Relaxed structures: Cmcm ScGe(001) on P3121 Te(10-10)

8 cells of ScGe(001) on 6 of Te(10-10), with [1-10] along [2-42-3]; the film is strained by +0.5% and −1.7% in the plane and +0.3% along its normal. The learned potential PET-MAD placed the film on the substrate, for up to three pairs of terminations. DFT then relaxed up to 6 Å on each side of the interface, with the rest of the substrate held and the rest of the film rigid, and the same atoms of each slab alone.

The interface (56 Ge, 56 Sc and 108 Te atoms), relaxed in r2SCAN+rVV10:
220
Lattice="8.9331 5.9503 0 -8.9331 11.9007 0 0 0 50.4" pbc="T T F"
Te -1.718 5.838 7.356
Te 2.749 5.838 7.356
Te 7.215 5.838 7.356
Te -6.184 11.788 7.356
Te -1.718 11.788 7.356
Te 2.749 11.788 7.356
Te 1.069 1.902 8.269
Te -3.398 7.852 8.269
Te 1.069 7.852 8.269
Te 5.535 7.852 8.269
Te -3.398 13.802 8.269
Te 1.069 13.802 8.269
Te -1.65 3.876 9.381
Te 2.817 3.876 9.381
Te -6.116 9.827 9.381
Te -1.65 9.827 9.381
Te 2.817 9.826 9.381
Te -1.65 15.777 9.381
Te -3.894 5.936 11.277
Te 0.573 5.936 11.277
Te 5.039 5.936 11.277
Te -8.361 11.886 11.277
Te -3.894 11.886 11.277
Te 0.573 11.886 11.277
Te -1.185 1.983 12.29
Te -5.651 7.934 12.29
Te -1.185 7.934 12.29
Te 3.282 7.934 12.29
Te -5.651 13.884 12.29
Te -1.185 13.884 12.29
Te 0.592 3.967 13.316
Te 5.059 3.967 13.316
Te -3.874 9.917 13.316
Te 0.592 9.917 13.316
Te 5.059 9.917 13.316
Te 0.592 15.868 13.316
Te -1.641 5.95 15.132
Te 2.826 5.95 15.132
Te 7.292 5.95 15.132
Te -6.107 11.901 15.132
Te -1.641 11.901 15.132
Te 2.826 11.901 15.132
Te 1.048 1.983 16.158
Te -3.418 7.934 16.158
Te 1.048 7.934 16.158
Te 5.515 7.934 16.158
Te -3.418 13.884 16.158
Te 1.048 13.884 16.158
Te -1.641 3.967 17.184
Te 2.826 3.967 17.184
Te -6.107 9.917 17.184
Te -1.641 9.917 17.184
Te 2.826 9.917 17.184
Te -1.641 15.868 17.184
Te -3.874 5.95 19
Te 0.592 5.95 19
Te 5.059 5.95 19
Te -8.341 11.901 19
Te -3.874 11.901 19
Te 0.592 11.901 19
Te -1.185 1.983 20.026
Te -5.651 7.934 20.026
Te -1.185 7.934 20.026
Te 3.282 7.934 20.026
Te -5.651 13.884 20.026
Te -1.185 13.884 20.026
Te 0.592 3.967 21.053
Te 5.059 3.967 21.053
Te -3.874 9.917 21.053
Te 0.592 9.917 21.053
Te 5.059 9.917 21.053
Te 0.592 15.868 21.053
Te -1.641 5.95 22.869
Te 2.826 5.95 22.869
Te 7.292 5.95 22.869
Te -6.107 11.901 22.869
Te -1.641 11.901 22.869
Te 2.826 11.901 22.869
Te 1.048 1.983 23.895
Te -3.418 7.934 23.895
Te 1.048 7.934 23.895
Te 5.515 7.934 23.895
Te -3.418 13.884 23.895
Te 1.048 13.884 23.895
Te -1.671 3.993 24.872
Te -1.665 9.932 24.886
Te -6.171 9.961 24.889
Te -1.618 15.841 24.873
Te 3.029 4.148 25.107
Te 2.818 10.292 25.201
Te 0.404 0.859 26.323
Te 0.672 6.92 26.433
Te 4.906 5.577 26.78
Te 4.166 12.107 26.974
Te -4.191 11.931 27.068
Te 2.741 1.842 27.58
Te 3.082 7.602 27.586
Te -0.489 12.497 27.55
Te 2.077 13.801 27.949
Te -0.679 14.886 29.056
Te -2.371 7.056 29.503
Te -5.13 10.183 29.47
Te 4.644 3.405 29.62
Te 1.248 5.355 29.618
Te 5.833 8.351 29.615
Te 2.686 10.595 29.554
Te 0.295 0.385 29.678
Te -0.715 9.961 30.407
Sc 0.662 12.611 30.388
Sc -0.155 7.014 31.505
Sc -3.378 9.136 31.474
Ge -2.255 11.83 31.45
Sc -2.285 14.514 31.519
Sc 3.22 4.777 31.632
Ge -6.257 8.555 31.574
Ge 1.868 8.98 31.559
Sc 4.506 9.941 31.611
Sc -6.71 11.43 31.567
Sc -1.183 1.793 31.657
Ge 0.356 4.058 31.723
Ge 4.885 7.019 31.689
Ge -5.186 13.781 31.672
Ge -0.732 16.766 31.684
Ge -2.993 6.255 31.82
Ge -0.858 12.904 33.346
Sc -0.431 10.068 33.421
Ge 2.387 10.662 33.429
Ge 0.286 0.302 33.54
Ge 4.706 3.292 33.512
Ge 1.311 5.538 33.528
Ge -5.345 9.919 33.501
Sc 0.694 15.163 33.505
Sc 1.803 2.562 33.593
Sc -1.545 4.779 33.636
Sc 6.274 5.528 33.592
Sc -4.973 7.012 33.559
Sc 2.939 7.725 33.629
Ge -1.961 7.784 33.553
Ge 5.843 8.475 33.555
Sc -3.807 12.202 33.605
Sc -1.135 1.821 35.449
Ge 0.39 4.06 35.439
Sc 3.314 4.806 35.433
Ge -2.988 6.304 35.421
Ge 4.86 7.018 35.445
Ge -6.339 8.516 35.414
Sc -3.382 9.277 35.425
Ge 1.513 9.293 35.398
Sc 4.417 10.013 35.434
Sc -6.716 11.486 35.426
Ge -1.845 11.502 35.407
Sc 1.058 12.229 35.388
Ge -5.196 13.734 35.431
Sc -2.236 14.454 35.389
Ge -0.713 16.689 35.411
Sc -0.033 7.057 35.45
Ge 0.293 0.355 37.316
Sc 1.821 2.599 37.316
Ge 4.76 3.33 37.316
Sc -1.529 4.831 37.316
Ge 1.41 5.562 37.316
Sc 6.288 5.574 37.316
Sc -4.879 7.062 37.316
Ge -1.94 7.793 37.316
Sc 2.938 7.806 37.316
Ge 5.876 8.537 37.316
Ge -5.29 10.025 37.316
Sc -0.412 10.037 37.316
Ge 2.526 10.768 37.316
Sc -3.762 12.268 37.316
Ge -0.823 13 37.316
Sc 0.704 15.244 37.316
Sc -1.115 1.874 39.176
Ge 0.414 4.113 39.185
Sc 3.352 4.849 39.176
Ge -2.936 6.345 39.185
Sc 0.002 7.081 39.176
Ge 4.881 7.089 39.185
Ge -6.286 8.576 39.185
Sc -3.348 9.312 39.176
Ge 1.531 9.32 39.185
Sc 4.468 10.056 39.176
Sc -6.698 11.543 39.176
Ge -1.819 11.551 39.185
Sc 1.119 12.287 39.176
Ge -5.169 13.783 39.185
Sc -2.231 14.519 39.176
Ge -0.702 16.758 39.185
Ge 0.303 0.382 41.082
Sc 1.858 2.649 41.111
Ge 4.77 3.357 41.082
Sc -1.492 4.88 41.111
Ge 1.42 5.588 41.082
Sc 6.325 5.624 41.111
Sc -4.842 7.112 41.111
Ge -1.93 7.819 41.082
Sc 2.975 7.855 41.111
Ge 5.887 8.563 41.082
Ge -5.28 10.051 41.082
Sc -0.375 10.087 41.111
Ge 2.537 10.795 41.082
Sc -3.725 12.318 41.111
Ge -0.813 13.026 41.082
Sc 0.741 15.293 41.111
Sc -1.107 1.89 42.903
Sc 3.36 4.865 42.903
Sc 0.01 7.096 42.903
Sc -3.34 9.328 42.903
Sc 4.476 10.072 42.903
Sc -6.69 11.559 42.903
Sc 1.127 12.303 42.903
Sc -2.223 14.534 42.903
Ge 0.563 4.331 43.082
Ge -2.787 6.562 43.082
Ge 5.029 7.306 43.082
Ge -6.137 8.793 43.082
Ge 1.679 9.537 43.082
Ge -1.671 11.769 43.082
Ge -5.021 14 43.082
Ge -0.554 16.975 43.082

The strained slab of Cmcm ScGe(001) alone (56 Ge and 56 Sc atoms), relaxed in r2SCAN+rVV10:
112
Lattice="8.9331 5.9503 0 -8.9331 11.9007 0 0 0 25.6" pbc="T T F"
Ge 0.567 4.396 6.997
Ge -2.783 6.627 6.997
Ge 5.034 7.371 6.997
Ge -6.133 8.858 6.997
Ge 1.684 9.602 6.997
Ge -1.666 11.834 6.997
Ge -5.016 14.065 6.997
Ge -0.549 17.04 6.997
Sc -1.107 1.967 7.187
Sc 3.36 4.942 7.187
Sc 0.01 7.173 7.187
Sc -3.34 9.405 7.187
Sc 4.476 10.148 7.187
Sc -6.69 11.636 7.187
Sc 1.127 12.38 7.187
Sc -2.223 14.611 7.187
Ge 0.286 0.431 8.999
Sc 1.849 2.707 8.985
Ge 4.752 3.406 8.999
Sc -1.501 4.938 8.985
Ge 1.402 5.638 8.999
Sc 6.315 5.682 8.985
Sc -4.851 7.169 8.985
Ge -1.948 7.869 8.999
Sc 2.965 7.913 8.985
Ge 5.869 8.613 8.999
Ge -5.298 10.1 8.999
Sc -0.384 10.145 8.985
Ge 2.519 10.844 8.999
Sc -3.734 12.376 8.985
Ge -0.831 13.076 8.999
Sc 0.732 15.351 8.985
Sc -1.124 1.936 10.911
Ge 0.397 4.158 10.911
Sc 3.342 4.911 10.911
Ge -2.953 6.39 10.911
Sc -0.008 7.142 10.911
Ge 4.863 7.133 10.911
Ge -6.303 8.621 10.911
Sc -3.358 9.374 10.911
Ge 1.513 9.365 10.911
Sc 4.459 10.117 10.911
Sc -6.707 11.605 10.911
Ge -1.837 11.596 10.911
Sc 1.109 12.349 10.911
Ge -5.187 13.828 10.911
Sc -2.241 14.58 10.911
Ge -0.72 16.803 10.911
Ge 0.29 0.426 12.8
Sc 1.818 2.67 12.8
Ge 4.757 3.401 12.8
Sc -1.532 4.901 12.8
Ge 1.407 5.632 12.8
Sc 6.285 5.645 12.8
Sc -4.882 7.132 12.8
Ge -1.943 7.864 12.8
Sc 2.935 7.876 12.8
Ge 5.874 8.607 12.8
Ge -5.293 10.095 12.8
Sc -0.415 10.108 12.8
Ge 2.524 10.839 12.8
Sc -3.765 12.339 12.8
Ge -0.826 13.07 12.8
Sc 0.702 15.314 12.8
Sc -1.117 1.945 14.661
Ge 0.412 4.184 14.669
Sc 3.349 4.92 14.661
Ge -2.938 6.415 14.669
Sc -0.001 7.151 14.661
Ge 4.878 7.159 14.669
Ge -6.288 8.647 14.669
Sc -3.351 9.383 14.661
Ge 1.528 9.39 14.669
Sc 4.466 10.126 14.661
Sc -6.701 11.614 14.661
Ge -1.822 11.622 14.669
Sc 1.116 12.358 14.661
Ge -5.172 13.853 14.669
Sc -2.234 14.589 14.661
Ge -0.705 16.828 14.669
Ge 0.3 0.452 16.566
Sc 1.855 2.719 16.595
Ge 4.767 3.427 16.566
Sc -1.495 4.951 16.595
Ge 1.417 5.659 16.566
Sc 6.322 5.694 16.595
Sc -4.845 7.182 16.595
Ge -1.933 7.89 16.566
Sc 2.972 7.926 16.595
Ge 5.884 8.634 16.566
Ge -5.283 10.121 16.566
Sc -0.378 10.157 16.595
Ge 2.534 10.865 16.566
Sc -3.728 12.389 16.595
Ge -0.816 13.097 16.566
Sc 0.739 15.364 16.595
Sc -1.109 1.96 18.388
Sc 3.357 4.936 18.388
Sc 0.007 7.167 18.388
Sc -3.343 9.398 18.388
Sc 4.474 10.142 18.388
Sc -6.693 11.63 18.388
Sc 1.124 12.373 18.388
Sc -2.226 14.605 18.388
Ge 0.56 4.401 18.566
Ge -2.79 6.633 18.566
Ge 5.026 7.376 18.566
Ge -6.14 8.864 18.566
Ge 1.676 9.608 18.566
Ge -1.673 11.839 18.566
Ge -5.024 14.07 18.566
Ge -0.557 17.046 18.566
